Relaxed structures from a DFT study of Si on Zn's site next to a vacancy of Zn in ZnO (P63mc)

They can include metastable forms and reference structures, such as a clean host or a free molecule. Learned potentials proposed many of the starting structures, and made any amorphous part.

A periodic cell (O150SiZn148, charge +2, net moment 2 μB), relaxed in DD-r2SCAN (23.1% exact exchange):
299
Lattice="16.1289 0 0 -8.0644 13.968 0 0 0 15.5288" pbc="T T T"
Zn 0.005 1.825 0.011
Zn 3.219 1.825 0.011
Zn 6.462 1.87 0.002
Zn 12.891 1.87 0.002
Zn -1.611 4.647 0.003
Zn 4.835 4.647 0.003
Zn 1.612 4.658 0.034
Zn -4.858 10.212 0.011
Zn -1.606 10.235 0.006
Zn 4.83 10.235 0.006
Zn 8.082 10.212 0.011
Zn -3.215 13.06 0.026
Zn 6.439 13.06 0.026
Si -6.452 13.045 0.07
O -6.452 12.973 1.737
O -0.004 1.843 1.977
O 3.228 1.843 1.977
O 6.448 1.856 1.963
O 9.677 1.858 1.956
O 12.905 1.856 1.963
O -1.609 4.646 1.964
O 1.612 4.643 1.986
O 4.834 4.646 1.964
O 8.062 4.653 1.957
O 11.291 4.653 1.957
O -3.226 7.448 1.955
O 0 7.444 1.963
O 3.225 7.444 1.963
O 6.451 7.448 1.955
O 9.677 7.448 1.956
O -4.845 10.239 1.958
O -1.618 10.242 1.969
O 1.612 10.24 1.963
O 4.842 10.242 1.969
O 8.07 10.239 1.958
O -3.241 13.034 1.969
O -0.007 13.033 1.955
O 3.231 13.033 1.955
O 6.466 13.034 1.969
Zn 4.854 0.934 2.611
Zn 8.07 0.927 2.584
Zn 11.284 0.927 2.584
Zn 14.499 0.934 2.611
Zn 1.612 0.959 2.582
Zn -0.007 3.721 2.6
Zn 3.232 3.721 2.6
Zn 6.456 3.724 2.586
Zn 9.677 3.722 2.578
Zn 12.897 3.724 2.586
Zn -1.614 6.515 2.584
Zn 1.612 6.52 2.593
Zn 4.839 6.515 2.584
Zn 8.063 6.513 2.582
Zn 11.29 6.513 2.582
Zn -3.218 9.297 2.592
Zn 0.002 9.307 2.588
Zn 3.223 9.307 2.588
Zn 6.443 9.297 2.592
Zn 9.677 9.289 2.603
Zn -4.796 12.063 2.605
Zn -1.601 12.099 2.594
Zn 1.612 12.104 2.579
Zn 4.826 12.099 2.594
Zn 8.02 12.063 2.605
O 1.612 0.902 4.526
O 9.677 3.723 4.547
O -4.853 12.106 4.535
O 1.612 12.105 4.548
O 8.078 12.106 4.535
O 4.838 0.922 4.567
O 8.063 0.926 4.551
O 11.29 0.926 4.551
O 14.515 0.922 4.567
O 0 3.714 4.564
O 3.225 3.714 4.564
O 6.451 3.721 4.552
O 12.902 3.721 4.552
O -1.616 6.517 4.551
O 1.612 6.518 4.558
O 4.841 6.517 4.551
O 8.065 6.522 4.55
O 11.288 6.522 4.55
O -3.233 9.316 4.555
O -0.003 9.311 4.554
O 3.228 9.311 4.554
O 6.457 9.316 4.555
O 9.677 9.316 4.558
O -1.62 12.103 4.555
O 4.844 12.103 4.555
Zn -0.001 1.855 5.174
Zn 3.226 1.855 5.174
Zn 6.459 1.862 5.177
Zn 9.677 1.861 5.168
Zn 12.894 1.862 5.177
Zn -1.619 4.657 5.172
Zn 1.612 4.659 5.171
Zn 4.843 4.657 5.172
Zn 8.066 4.657 5.168
Zn 11.287 4.657 5.168
Zn -3.228 7.449 5.176
Zn -0.003 7.449 5.173
Zn 3.228 7.449 5.173
Zn 6.453 7.449 5.176
Zn 9.677 7.447 5.182
Zn -4.841 10.236 5.192
Zn -1.614 10.239 5.18
Zn 1.612 10.242 5.17
Zn 4.838 10.239 5.18
Zn 8.065 10.236 5.192
Zn -6.452 13.024 5.199
Zn -3.226 13.027 5.184
Zn 0.001 13.033 5.175
Zn 3.224 13.033 5.175
Zn 6.45 13.027 5.184
O -0.005 1.859 7.147
O 3.229 1.859 7.147
O 6.455 1.863 7.147
O 9.677 1.863 7.139
O 12.899 1.863 7.147
O -1.619 4.66 7.143
O 1.612 4.659 7.143
O 4.843 4.66 7.143
O 8.065 4.661 7.139
O 11.288 4.661 7.139
O -0.003 7.45 7.143
O 3.228 7.45 7.143
O -3.229 7.457 7.146
O 6.454 7.457 7.146
O -1.619 10.243 7.15
O 1.612 10.243 7.141
O 4.843 10.243 7.15
O -6.452 13.026 7.148
O -3.232 13.028 7.147
O -0.003 13.034 7.144
O 3.228 13.034 7.144
O 6.456 13.028 7.147
O 9.677 7.461 7.151
O -4.844 10.249 7.153
O 8.068 10.249 7.153
Zn 1.612 0.921 7.724
Zn 4.852 0.922 7.747
Zn 14.501 0.922 7.747
Zn -0.005 3.736 7.738
Zn 3.23 3.736 7.738
Zn 8.07 0.928 7.757
Zn 11.283 0.928 7.757
Zn 6.457 3.729 7.756
Zn 9.677 3.726 7.752
Zn 12.896 3.729 7.756
Zn -1.618 6.525 7.758
Zn 1.612 6.527 7.754
Zn 4.843 6.525 7.758
Zn 8.065 6.521 7.759
Zn 11.288 6.521 7.759
Zn -3.231 9.315 7.773
Zn 0 9.313 7.756
Zn 3.225 9.313 7.756
Zn 6.456 9.315 7.773
Zn 9.677 9.317 7.786
Zn -4.839 12.102 7.788
Zn -1.612 12.102 7.767
Zn 1.612 12.103 7.759
Zn 4.836 12.102 7.767
Zn 8.063 12.102 7.788
O 1.612 0.941 9.701
O 4.845 0.922 9.733
O 8.066 0.928 9.731
O 11.287 0.928 9.731
O 14.508 0.922 9.733
O -0.001 3.731 9.723
O 3.226 3.731 9.723
O 6.45 3.727 9.732
O 9.677 3.727 9.726
O 12.903 3.726 9.732
O -1.618 6.524 9.734
O 1.612 6.523 9.73
O 4.843 6.524 9.734
O 8.066 6.524 9.733
O 11.288 6.524 9.733
O -3.239 9.324 9.748
O -0.002 9.314 9.729
O 3.226 9.314 9.729
O 6.464 9.324 9.748
O -1.615 12.108 9.743
O 1.612 12.105 9.733
O 4.839 12.108 9.743
O 9.677 9.331 9.764
O -4.84 12.12 9.751
O 8.065 12.12 9.751
Zn 0.005 1.856 10.224
Zn 3.219 1.856 10.224
Zn 6.462 1.866 10.331
Zn 9.677 1.867 10.336
Zn 12.891 1.866 10.331
Zn -1.62 4.665 10.334
Zn 1.612 4.667 10.325
Zn 4.844 4.665 10.334
Zn 8.068 4.662 10.338
Zn 11.286 4.662 10.338
Zn -3.232 7.457 10.345
Zn -0.003 7.454 10.338
Zn 3.227 7.454 10.338
Zn 6.457 7.457 10.345
Zn 9.677 7.456 10.344
Zn -1.612 10.24 10.343
Zn 1.612 10.242 10.342
Zn 4.836 10.24 10.343
Zn 0.003 13.035 10.346
Zn 3.221 13.035 10.346
Zn -4.84 10.263 10.379
Zn 8.065 10.263 10.379
Zn -3.222 13.028 10.357
Zn 6.447 13.028 10.357
Zn -6.452 13.064 10.398
O -0.22 1.993 12.226
O 3.444 1.993 12.226
O 6.455 1.865 12.314
O 9.677 1.869 12.312
O 12.898 1.865 12.314
O -1.613 4.655 12.319
O 1.612 4.667 12.313
O 4.837 4.655 12.319
O 8.064 4.662 12.314
O 11.289 4.662 12.314
O -0.005 7.445 12.315
O 3.23 7.445 12.315
O -3.232 7.461 12.323
O 6.456 7.461 12.323
O 9.677 7.466 12.321
O -1.609 10.234 12.32
O 1.612 10.24 12.317
O 4.834 10.234 12.32
O -0.005 13.035 12.325
O 3.23 13.035 12.325
O -6.452 13.056 12.311
O -4.834 10.285 12.374
O 8.058 10.285 12.374
O -3.23 13.016 12.356
O 6.455 13.016 12.356
Zn 8.08 0.93 12.929
Zn 11.274 0.93 12.929
Zn 6.464 3.732 12.931
Zn 9.677 3.731 12.93
Zn 12.889 3.732 12.931
Zn -1.625 6.534 12.93
Zn 1.612 6.55 12.932
Zn 4.85 6.534 12.93
Zn 8.069 6.524 12.929
Zn 11.284 6.524 12.929
Zn -3.225 9.32 12.932
Zn 0.004 9.308 12.931
Zn 3.221 9.308 12.931
Zn 6.45 9.32 12.932
Zn 9.677 9.323 12.92
Zn -1.599 12.081 12.934
Zn 1.612 12.1 12.929
Zn 4.823 12.081 12.934
Zn -4.902 12.174 12.885
Zn 8.126 12.174 12.885
Zn 4.928 0.874 12.962
Zn 14.426 0.874 12.962
Zn 0.006 3.836 12.984
Zn 3.218 3.836 12.984
O 4.824 0.923 14.907
O 8.055 0.924 14.9
O 11.298 0.924 14.9
O 14.529 0.923 14.907
O 0.024 3.672 14.922
O 3.2 3.672 14.922
O 6.441 3.721 14.901
O 9.677 3.723 14.901
O 12.912 3.721 14.901
O -1.61 6.507 14.903
O 1.612 6.498 14.903
O 4.835 6.507 14.903
O 8.06 6.524 14.901
O 11.294 6.524 14.901
O -3.248 9.347 14.913
O -0.004 9.308 14.905
O 3.229 9.308 14.905
O 6.472 9.347 14.913
O 9.677 9.326 14.902
O -1.662 12.106 14.913
O 1.612 12.102 14.903
O 4.886 12.106 14.913
O -5.101 12.262 15.052
O 8.325 12.262 15.052
O 1.612 0.649 15.22
Zn 9.677 1.858 15.517
Zn 8.063 4.657 15.518
Zn 11.29 4.657 15.518
Zn 0.001 7.446 15.526
Zn 3.223 7.446 15.526
Zn 9.677 7.438 15.517
Zn -3.223 7.453 15.517
Zn 6.447 7.453 15.517
Zn 1.612 10.237 15.525
Zn -0.006 13.029 15.516
Zn 3.23 13.029 15.516

A periodic cell (O150SiZn148, charge +1, net moment 1 μB), relaxed in DD-r2SCAN (23.1% exact exchange):
299
Lattice="16.1289 0 0 -8.0644 13.968 0 0 0 15.5288" pbc="T T T"
Zn 3.226 1.863 0.006
Zn 6.446 1.866 0.02
Zn 4.839 4.659 0.005
Zn 8.063 4.653 0.009
Zn 11.282 4.656 -0.001
Zn -3.227 7.45 -0.001
Zn -1.613 10.245 0.002
Zn -3.224 13.036 0.01
Zn 0.001 13.032 0.007
O 3.218 13.039 1.938
O 6.456 13.032 1.948
O 0.004 1.865 1.969
O 3.228 1.862 1.982
O 6.442 1.867 1.993
O 9.673 1.865 1.955
O 12.896 1.857 1.962
O 8.062 4.647 1.988
O -1.612 4.659 1.97
O 1.612 4.66 1.971
O 4.84 4.657 1.981
O 11.278 4.652 1.976
O -3.228 7.448 1.973
O 6.449 7.448 1.966
O 9.676 7.445 1.968
O -0.001 7.455 1.969
O 3.224 7.455 1.967
O -4.838 10.239 1.969
O -1.614 10.249 1.979
O 1.613 10.25 1.962
O 4.835 10.239 1.95
O 8.064 10.238 1.96
O -6.451 13.036 1.969
O -3.223 13.038 1.988
O -0.005 13.035 1.98
Zn 1.609 0.927 2.583
Zn 4.83 0.929 2.598
Zn 8.068 0.935 2.557
Zn 11.279 0.922 2.559
Zn 14.52 0.921 2.551
Zn 0 3.727 2.581
Zn 3.22 3.73 2.583
Zn 6.446 3.732 2.603
Zn 9.676 3.714 2.601
Zn 12.902 3.727 2.558
Zn -1.611 6.522 2.582
Zn 1.612 6.525 2.582
Zn 4.834 6.527 2.583
Zn 8.061 6.521 2.578
Zn 11.288 6.517 2.583
Zn -3.226 9.309 2.585
Zn 0.006 9.316 2.583
Zn 3.226 9.319 2.582
Zn 6.446 9.315 2.576
Zn 9.673 9.309 2.577
Zn -4.846 12.099 2.579
Zn -1.612 12.103 2.599
Zn 1.622 12.107 2.58
Zn 4.835 12.105 2.551
Zn 8.061 12.099 2.574
O 8.054 0.935 4.541
O 11.26 0.944 4.543
O 14.515 0.924 4.536
O 12.901 3.721 4.544
O 6.446 9.313 4.547
O 4.844 12.111 4.512
O 8.068 12.098 4.547
O 1.613 0.928 4.56
O 4.844 0.935 4.592
O -0.003 3.723 4.558
O 3.22 3.727 4.559
O 6.446 3.708 4.598
O 9.674 3.69 4.587
O -1.612 6.52 4.558
O 1.612 6.523 4.556
O 4.833 6.52 4.559
O 8.06 6.512 4.552
O 11.288 6.507 4.561
O -3.221 9.312 4.561
O 0.005 9.321 4.557
O 3.219 9.328 4.556
O 9.677 9.305 4.55
O -4.841 12.1 4.554
O -1.601 12.119 4.594
O 1.593 12.127 4.558
Zn 12.884 1.841 5.05
Zn 6.458 1.852 5.129
Zn 0.009 13.057 5.125
Zn 9.67 1.83 5.205
Zn -0.006 1.858 5.159
Zn 3.211 1.871 5.166
Zn 11.288 4.647 5.159
Zn -1.615 4.658 5.16
Zn 1.605 4.664 5.168
Zn 4.823 4.667 5.168
Zn 8.071 4.661 5.169
Zn -3.228 7.445 5.168
Zn 9.673 7.446 5.163
Zn 0.002 7.457 5.166
Zn 3.222 7.466 5.168
Zn 6.448 7.457 5.166
Zn -4.844 10.234 5.166
Zn -1.608 10.235 5.168
Zn 8.06 10.236 5.164
Zn 1.616 10.264 5.18
Zn 4.838 10.264 5.172
Zn -6.459 13.029 5.167
Zn -3.243 13.026 5.164
Zn 3.244 13.044 5.198
Zn 6.447 13.021 5.155
O 13.144 1.991 7.044
O 0.01 1.864 7.138
O 3.254 1.867 7.145
O 4.848 4.626 7.146
O 11.252 4.61 7.143
O -1.621 4.655 7.14
O 1.609 4.66 7.143
O 8.053 4.654 7.14
O -3.231 7.44 7.144
O 6.447 7.437 7.137
O 9.678 7.435 7.136
O -0.004 7.463 7.141
O 3.219 7.463 7.141
O -4.83 10.233 7.138
O 4.851 10.233 7.136
O 8.075 10.224 7.136
O -1.599 10.285 7.146
O -6.444 13.038 7.141
O -3.228 13.033 7.14
O 3.254 12.953 7.081
O 6.478 13.018 7.126
O 9.233 1.833 7.168
O 1.576 10.298 7.152
O -0.039 13.363 7.228
O 6.606 1.703 7.252
Zn 3.216 9.347 7.739
Zn 14.605 0.849 7.807
Zn 1.624 0.929 7.757
Zn 4.789 0.888 7.787
Si 8.012 0.963 7.754
Zn -0.001 3.728 7.765
Zn 3.211 3.734 7.77
Zn 9.646 3.7 7.773
Zn 6.461 3.763 7.769
Zn 12.887 3.818 7.82
Zn -1.606 6.528 7.763
Zn 1.61 6.529 7.759
Zn 4.828 6.524 7.751
Zn 8.06 6.526 7.759
Zn 11.28 6.506 7.755
Zn -3.216 9.309 7.754
Zn 0.005 9.32 7.768
Zn 6.449 9.307 7.755
Zn 9.683 9.297 7.757
Zn -4.852 12.085 7.76
Zn -1.643 12.114 7.773
Zn 4.822 12.131 7.752
Zn 8.076 12.078 7.758
Zn 1.717 12.169 7.776
O 8.025 0.945 9.412
O 1.623 0.931 9.725
O 4.842 0.925 9.735
O 14.539 0.927 9.741
O 0.003 3.726 9.732
O 3.227 3.721 9.735
O 6.452 3.713 9.718
O 9.656 3.729 9.724
O 12.907 3.736 9.749
O -1.612 6.519 9.729
O 1.61 6.52 9.728
O 4.837 6.512 9.721
O 8.062 6.514 9.727
O 11.29 6.507 9.723
O -3.22 9.315 9.723
O -0.005 9.319 9.734
O 3.218 9.317 9.714
O 6.457 9.302 9.726
O 9.683 9.304 9.727
O -4.834 12.103 9.728
O -1.609 12.128 9.72
O 1.596 12.121 9.719
O 4.856 12.091 9.728
O 8.073 12.101 9.727
O 11.305 0.942 9.883
Zn 12.9 1.846 10.343
Zn 9.754 1.876 10.305
Zn -3.228 7.448 10.346
Zn 6.448 7.449 10.348
Zn 9.677 7.444 10.35
Zn 3.225 7.458 10.338
Zn 4.84 10.239 10.337
Zn 8.066 10.236 10.344
Zn 1.616 10.251 10.34
Zn 0.008 13.016 10.337
Zn 3.252 13.069 10.298
Zn 0.013 1.867 10.365
Zn 3.216 1.866 10.366
Zn 6.413 1.883 10.352
Zn -1.603 4.661 10.369
Zn 1.612 4.663 10.355
Zn 4.83 4.664 10.356
Zn 8.058 4.668 10.364
Zn 11.282 4.652 10.366
Zn 0 7.455 10.352
Zn -4.839 10.236 10.35
Zn -1.614 10.244 10.352
Zn -6.453 13.034 10.351
Zn -3.24 13.026 10.372
Zn 6.451 13.023 10.358
O 0.014 1.864 12.329
O 3.236 1.863 12.328
O 6.461 1.853 12.288
O 9.632 1.867 12.281
O 12.925 1.878 12.339
O 4.842 4.649 12.319
O -1.609 4.663 12.332
O 1.616 4.657 12.322
O 8.055 4.655 12.323
O 11.283 4.652 12.327
O 3.226 7.449 12.309
O 6.451 7.442 12.317
O 9.677 7.443 12.318
O -3.228 7.452 12.316
O -0.001 7.455 12.32
O -4.835 10.244 12.319
O 1.604 10.249 12.309
O 4.84 10.234 12.31
O 8.069 10.238 12.314
O -1.613 10.256 12.317
O -6.443 13.037 12.319
O -3.223 13.039 12.328
O 3.222 13.018 12.31
O 6.459 13.036 12.325
O -0.009 13.066 12.277
Zn 1.619 0.927 12.948
Zn 11.286 0.931 12.857
Zn 14.521 0.931 12.94
Zn 0.002 3.727 12.945
Zn 3.224 3.728 12.948
Zn 6.451 3.722 12.947
Zn 9.67 3.718 12.936
Zn 12.905 3.727 12.948
Zn -1.613 6.526 12.943
Zn 1.613 6.524 12.936
Zn 4.835 6.519 12.937
Zn 8.063 6.519 12.945
Zn 11.291 6.518 12.942
Zn -3.223 9.313 12.94
Zn 0 9.316 12.938
Zn 3.222 9.316 12.925
Zn 6.452 9.31 12.928
Zn 9.679 9.308 12.935
Zn -4.839 12.101 12.948
Zn -1.607 12.112 12.944
Zn 1.613 12.114 12.918
Zn 4.834 12.102 12.919
Zn 8.069 12.1 12.932
Zn 4.842 0.931 12.951
Zn 8.065 0.937 12.966
O 1.619 0.931 14.916
O 4.843 0.932 14.917
O 8.054 0.931 14.923
O 11.282 0.936 14.86
O 14.52 0.932 14.914
O 0.002 3.727 14.915
O 3.228 3.724 14.918
O 6.45 3.719 14.914
O 9.67 3.725 14.906
O 12.899 3.73 14.922
O -1.613 6.523 14.913
O 1.612 6.521 14.907
O 4.835 6.516 14.908
O 8.062 6.512 14.916
O 11.29 6.518 14.912
O -3.222 9.313 14.91
O -0.003 9.317 14.908
O 3.22 9.313 14.896
O 6.452 9.308 14.899
O 9.68 9.308 14.905
O -4.833 12.106 14.917
O -1.612 12.11 14.91
O 1.599 12.11 14.891
O 4.837 12.103 14.896
O 8.072 12.101 14.902
Zn 0.002 1.864 15.524
Zn 9.687 1.861 15.508
Zn 12.893 1.855 15.502
Zn -1.612 4.659 15.524
Zn 1.613 4.662 15.527
Zn 9.676 7.448 15.525
Zn 0.001 7.455 15.524
Zn 3.224 7.456 15.523
Zn 6.448 7.451 15.522
Zn -4.839 10.239 15.525
Zn 1.614 10.249 15.517
Zn 4.837 10.241 15.508
Zn 8.063 10.239 15.517
Zn -6.453 13.034 15.526
Zn 3.223 13.044 15.485
Zn 6.452 13.03 15.505

A periodic cell (O150SiZn148), relaxed in DD-r2SCAN (23.1% exact exchange):
299
Lattice="16.1289 0 0 -8.0644 13.968 0 0 0 15.5288" pbc="T T T"
Zn 3.222 1.863 0.008
Zn 6.448 1.867 0.028
Zn 4.838 4.658 0.01
Zn 8.068 4.651 0.015
Zn 9.679 7.447 -0.001
Zn 3.224 7.454 -0.001
Zn 6.45 7.451 0
Zn -4.84 10.24 0.002
Zn -1.612 10.245 0.009
Zn -3.224 13.037 0.017
Zn 0.002 13.033 0.016
O 0.001 1.867 1.949
O 9.68 1.864 1.942
O 12.897 1.858 1.909
O -1.612 4.657 1.949
O 3.222 13.044 1.923
O 6.456 13.035 1.934
O 3.226 1.861 1.983
O 6.445 1.867 2.001
O 8.065 4.646 1.992
O 1.61 4.658 1.969
O 4.84 4.656 1.986
O 11.279 4.652 1.961
O -3.227 7.448 1.97
O 6.45 7.448 1.972
O 9.678 7.446 1.971
O -0.002 7.454 1.969
O 3.223 7.454 1.972
O -4.837 10.24 1.974
O 1.614 10.25 1.967
O 4.836 10.239 1.953
O 8.064 10.24 1.962
O -1.613 10.25 1.984
O -6.452 13.038 1.967
O -3.222 13.038 1.994
O -0.004 13.038 1.986
Zn 1.596 0.932 2.585
Zn 4.829 0.932 2.604
Zn 8.082 0.94 2.563
Zn 11.3 0.933 2.565
Zn 14.505 0.932 2.551
Zn -0.01 3.722 2.583
Zn 3.216 3.729 2.588
Zn 6.449 3.733 2.61
Zn 9.687 3.71 2.603
Zn 12.905 3.71 2.556
Zn -1.613 6.51 2.584
Zn 1.609 6.52 2.587
Zn 4.834 6.527 2.59
Zn 8.065 6.52 2.585
Zn 11.292 6.509 2.586
Zn -3.226 9.306 2.589
Zn 0.007 9.314 2.588
Zn 3.228 9.32 2.589
Zn 6.446 9.318 2.583
Zn 9.672 9.31 2.583
Zn -4.849 12.102 2.583
Zn -1.61 12.105 2.607
Zn 1.632 12.113 2.58
Zn 4.837 12.114 2.55
Zn 8.054 12.107 2.577
O 8.064 0.94 4.546
O 11.273 0.945 4.525
O 14.515 0.921 4.507
O 12.899 3.727 4.511
O 4.847 12.11 4.507
O 8.067 12.099 4.545
O 1.609 0.931 4.556
O 4.845 0.938 4.596
O -0.007 3.721 4.552
O 3.219 3.728 4.562
O 6.447 3.71 4.603
O 9.677 3.688 4.586
O -1.612 6.517 4.553
O 1.613 6.521 4.558
O 4.834 6.519 4.564
O 8.062 6.511 4.558
O 11.289 6.508 4.559
O -3.22 9.313 4.564
O 0.006 9.319 4.56
O 3.222 9.326 4.561
O 6.447 9.312 4.552
O 9.676 9.306 4.555
O -4.841 12.102 4.557
O -1.599 12.121 4.6
O 1.596 12.126 4.554
Zn 6.464 1.852 5.13
Zn 0.017 13.061 5.123
Zn 9.703 1.824 5.213
Zn 12.894 1.85 5.205
Zn -0.033 1.853 5.178
Zn 3.202 1.869 5.172
Zn -1.633 4.639 5.177
Zn 11.307 4.636 5.166
Zn 1.593 4.657 5.174
Zn 4.822 4.665 5.175
Zn 8.081 4.656 5.174
Zn -3.224 7.44 5.17
Zn -0.004 7.45 5.171
Zn 9.679 7.444 5.17
Zn 3.22 7.465 5.174
Zn 6.451 7.457 5.172
Zn -4.844 10.236 5.169
Zn -1.606 10.235 5.172
Zn 8.059 10.244 5.171
Zn 1.618 10.267 5.182
Zn 4.839 10.274 5.179
Zn -6.465 13.037 5.169
Zn -3.244 13.029 5.169
Zn 6.444 13.044 5.16
Zn 3.255 13.068 5.2
O 0.04 1.857 7.14
O 3.262 1.865 7.148
O 13.06 1.959 7.074
O 8.061 4.65 7.145
O 11.259 4.628 7.14
O -1.606 4.695 7.14
O 1.611 4.66 7.146
O 6.453 7.434 7.143
O 9.683 7.439 7.141
O -3.23 7.458 7.144
O -0.002 7.468 7.143
O 3.221 7.46 7.147
O -4.83 10.237 7.141
O 4.856 10.227 7.141
O 8.079 10.231 7.142
O 3.234 12.889 7.071
O -6.434 13.033 7.141
O -3.226 13.033 7.144
O 6.482 13.025 7.126
O 9.227 1.832 7.169
O 4.851 4.625 7.152
O -1.599 10.291 7.151
O 1.569 10.279 7.154
O -0.045 13.362 7.23
O 6.603 1.702 7.253
Zn 14.479 0.93 7.742
Zn -0.027 3.714 7.744
Zn 3.22 9.348 7.74
Zn 4.833 12.148 7.743
Zn 1.615 0.927 7.759
Zn 4.789 0.889 7.791
Si 8.01 0.963 7.754
Zn 3.206 3.73 7.769
Zn 9.678 3.694 7.759
Zn 12.904 3.693 7.757
Zn 6.468 3.763 7.77
Zn -1.611 6.528 7.765
Zn 1.605 6.524 7.758
Zn 4.831 6.523 7.753
Zn 8.07 6.521 7.759
Zn 11.294 6.496 7.753
Zn -3.217 9.314 7.759
Zn -0.001 9.314 7.774
Zn 6.455 9.309 7.755
Zn 9.684 9.301 7.76
Zn -4.852 12.087 7.765
Zn -1.641 12.117 7.778
Zn 1.699 12.146 7.782
Zn 8.068 12.101 7.755
O 8.018 0.943 9.413
O 1.634 0.926 9.73
O 4.845 0.924 9.74
O 14.543 0.922 9.725
O 0.006 3.728 9.723
O 3.232 3.721 9.737
O 6.453 3.713 9.721
O 9.653 3.731 9.716
O 12.905 3.745 9.734
O -1.611 6.532 9.737
O 1.613 6.522 9.73
O 4.839 6.511 9.725
O 8.063 6.516 9.729
O 11.288 6.518 9.726
O -3.22 9.322 9.729
O -0.008 9.318 9.741
O 3.218 9.314 9.718
O 6.46 9.298 9.729
O 9.684 9.306 9.731
O -4.83 12.102 9.733
O -1.609 12.13 9.727
O 1.584 12.107 9.725
O 4.856 12.082 9.724
O 8.078 12.096 9.729
O 11.278 0.919 9.992
Zn 12.898 1.847 10.276
Zn 0.003 1.862 10.332
Zn 9.734 1.888 10.307
Zn -1.611 4.657 10.338
Zn 1.608 4.659 10.345
Zn 11.294 4.65 10.339
Zn 9.678 7.445 10.35
Zn -3.229 7.45 10.345
Zn 3.226 7.456 10.34
Zn 1.615 10.241 10.347
Zn 4.844 10.236 10.334
Zn 8.065 10.238 10.344
Zn -6.454 13.034 10.35
Zn 0.008 13.019 10.343
Zn 3.25 13.038 10.303
Zn 6.452 13.035 10.332
Zn 3.216 1.867 10.367
Zn 6.413 1.884 10.357
Zn 4.832 4.663 10.357
Zn 8.063 4.669 10.362
Zn 6.45 7.447 10.351
Zn 0.001 7.451 10.354
Zn -4.84 10.237 10.355
Zn -1.614 10.246 10.358
Zn -3.24 13.027 10.377
O 0.02 1.864 12.308
O 3.239 1.864 12.331
O 6.457 1.853 12.293
O 9.613 1.876 12.288
O 12.93 1.881 12.309
O 4.844 4.649 12.323
O -1.606 4.668 12.313
O 1.62 4.659 12.317
O 8.052 4.658 12.322
O 11.278 4.658 12.311
O 3.228 7.448 12.313
O 6.451 7.44 12.321
O 9.675 7.446 12.321
O -3.228 7.457 12.318
O 0.002 7.455 12.324
O -4.835 10.245 12.325
O 1.603 10.243 12.316
O 4.842 10.227 12.309
O 8.07 10.236 12.316
O -1.613 10.257 12.324
O -6.44 13.035 12.321
O -3.222 13.04 12.335
O 3.22 12.994 12.32
O 6.46 13.029 12.309
O -0.011 13.066 12.283
Zn 11.289 0.93 12.795
Zn 1.615 0.93 12.938
Zn 14.518 0.933 12.904
Zn -0.001 3.724 12.923
Zn 3.223 3.728 12.948
Zn 9.673 3.724 12.932
Zn 12.906 3.725 12.912
Zn -1.614 6.522 12.934
Zn 1.614 6.52 12.937
Zn 4.836 6.518 12.941
Zn 8.064 6.519 12.948
Zn 11.292 6.515 12.935
Zn -3.223 9.313 12.945
Zn -0.002 9.313 12.944
Zn 3.224 9.315 12.928
Zn 6.453 9.308 12.931
Zn 9.679 9.308 12.938
Zn 1.61 12.109 12.926
Zn 4.842 12.099 12.915
Zn 8.067 12.102 12.925
Zn 4.84 0.931 12.957
Zn 8.063 0.937 12.975
Zn 6.453 3.722 12.951
Zn -4.84 12.102 12.953
Zn -1.607 12.112 12.951
O 11.279 0.934 14.819
O 1.62 0.931 14.908
O 4.844 0.933 14.924
O 8.052 0.931 14.93
O 14.523 0.93 14.882
O 0.004 3.728 14.895
O 3.229 3.725 14.919
O 6.45 3.72 14.919
O 9.67 3.728 14.902
O 12.899 3.735 14.89
O -1.613 6.524 14.905
O 1.614 6.52 14.909
O 4.837 6.515 14.913
O 8.063 6.511 14.92
O 11.29 6.52 14.906
O -3.222 9.315 14.916
O -0.003 9.317 14.915
O 3.221 9.311 14.9
O 6.453 9.306 14.903
O 9.68 9.309 14.91
O -4.832 12.107 14.922
O -1.612 12.11 14.917
O 1.596 12.107 14.898
O 4.84 12.1 14.892
O 8.073 12.1 14.897
Zn -0.005 1.864 15.509
Zn 9.699 1.859 15.497
Zn 12.89 1.853 15.46
Zn -1.615 4.654 15.508
Zn 1.607 4.658 15.526
Zn 11.289 4.653 15.518
Zn -3.226 7.447 15.527
Zn -0.001 7.45 15.526
Zn 1.616 10.248 15.524
Zn 4.838 10.244 15.512
Zn 8.063 10.242 15.521
Zn -6.456 13.037 15.525
Zn 6.453 13.038 15.495
Zn 3.227 13.054 15.472
